Relaxed structures from a DFT study of these cases:
- Ru in place of one Ti atom 1.3 Å below the Al-terminated γ-TiAl(110) surface; indices of the four-atom cell
- Ru in place of one Ti atom 4.2 Å below the Al-terminated γ-TiAl(110) surface; indices of the four-atom cell

They can include metastable forms, forms that only their symmetry keeps from distorting, and reference structures, such as a clean host or a free molecule. Many lattices were held, and may come from another functional. Learned potentials proposed many of the starting structures, and made any amorphous part.

A slab (30 Al, 1 Ru and 23 Ti atoms), relaxed in rev-vdW-DF2 with the first 18 atoms held:
54
Lattice="8.5959 0 0 -2.7507 7.9604 0 0 0 24.7" pbc="T T F"
Al 4.298 0 5.5
Al -0.459 1.327 5.5
Al 3.381 2.654 5.5
Al -1.375 3.98 5.5
Al 2.464 5.307 5.5
Al -2.292 6.634 5.5
Ti 1.92 0.663 6.904
Ti 5.759 1.99 6.904
Ti 1.003 3.317 6.904
Ti 4.842 4.644 6.904
Ti 0.086 5.97 6.904
Ti 3.925 7.297 6.904
Al 4.298 0 8.307
Al -0.459 1.327 8.307
Al 3.381 2.654 8.307
Al -1.375 3.98 8.307
Al 2.464 5.307 8.307
Al -2.292 6.634 8.307
Ti 1.921 0.663 9.727
Ti 5.759 1.991 9.736
Ti 1.003 3.317 9.74
Ti 4.842 4.643 9.736
Ti 0.085 5.971 9.727
Ti 3.926 7.297 9.733
Al 4.302 0.001 11.112
Al 8.13 1.336 11.125
Al 3.379 2.663 11.122
Al 7.223 3.971 11.122
Al 2.471 5.298 11.125
Al 6.3 6.633 11.112
Ti 1.915 0.667 12.476
Ti 5.754 1.989 12.527
Ti 4.848 4.645 12.527
Ti 0.091 5.966 12.476
Ti 3.926 7.297 12.509
Ti 1.003 3.317 12.578
Al 8.108 1.336 13.929
Al 3.381 2.685 13.924
Al 7.221 3.948 13.924
Al 2.495 5.298 13.928
Al -2.287 6.647 13.907
Al 1.542 7.946 13.907
Ti 1.924 0.698 15.243
Ru 1.003 3.316 15.206
Ti 0.082 5.934 15.243
Ti 5.634 1.965 15.399
Ti 4.968 4.667 15.399
Ti 3.926 7.296 15.38
Al -0.4 1.415 16.574
Al 3.25 2.712 16.582
Al -1.243 3.921 16.582
Al 2.407 5.217 16.574
Al -2.185 6.701 16.628
Al 1.441 7.892 16.628

A slab (30 Al, 1 Ru and 23 Ti atoms), relaxed in rev-vdW-DF2 with the first 18 atoms held:
54
Lattice="8.5959 0 0 -2.7507 7.9604 0 0 0 24.7" pbc="T T F"
Al 4.298 0 5.5
Al -0.459 1.327 5.5
Al 3.381 2.654 5.5
Al -1.375 3.98 5.5
Al 2.464 5.307 5.5
Al -2.292 6.634 5.5
Ti 1.92 0.663 6.904
Ti 5.759 1.99 6.904
Ti 1.003 3.317 6.904
Ti 4.842 4.644 6.904
Ti 0.086 5.97 6.904
Ti 3.925 7.297 6.904
Al 4.298 0 8.307
Al -0.459 1.327 8.307
Al 3.381 2.654 8.307
Al -1.375 3.98 8.307
Al 2.464 5.307 8.307
Al -2.292 6.634 8.307
Ti 1.935 0.667 9.738
Ti 0.988 3.313 9.738
Ti 4.847 4.645 9.709
Ti 0.086 5.97 9.721
Ti 3.92 7.296 9.709
Ti 5.759 1.99 9.762
Al 4.296 0.03 11.127
Al 8.109 1.36 11.12
Al 3.41 2.62 11.12
Al 7.222 3.949 11.128
Al 2.48 5.323 11.099
Al 6.287 6.617 11.099
Ti 1.821 0.647 12.471
Ru 5.761 1.989 12.505
Ti 1.101 3.332 12.472
Ti 4.836 4.598 12.467
Ti 0.086 5.97 12.474
Ti 3.932 7.341 12.467
Al 4.3 0.029 13.848
Al 7.217 3.95 13.848
Al 8.107 1.357 13.853
Al 3.412 2.623 13.853
Al 2.482 5.325 13.877
Al 6.285 6.615 13.876
Ti 1.929 0.662 15.264
Ti 5.759 1.99 15.263
Ti 0.993 3.32 15.264
Ti 4.841 4.652 15.299
Ti 0.085 5.971 15.289
Ti 3.925 7.291 15.3
Al 4.293 0.008 16.586
Al 8.131 1.33 16.584
Al 3.388 2.652 16.583
Al 7.222 3.974 16.586
Al 2.466 5.306 16.608
Al 6.3 6.637 16.608
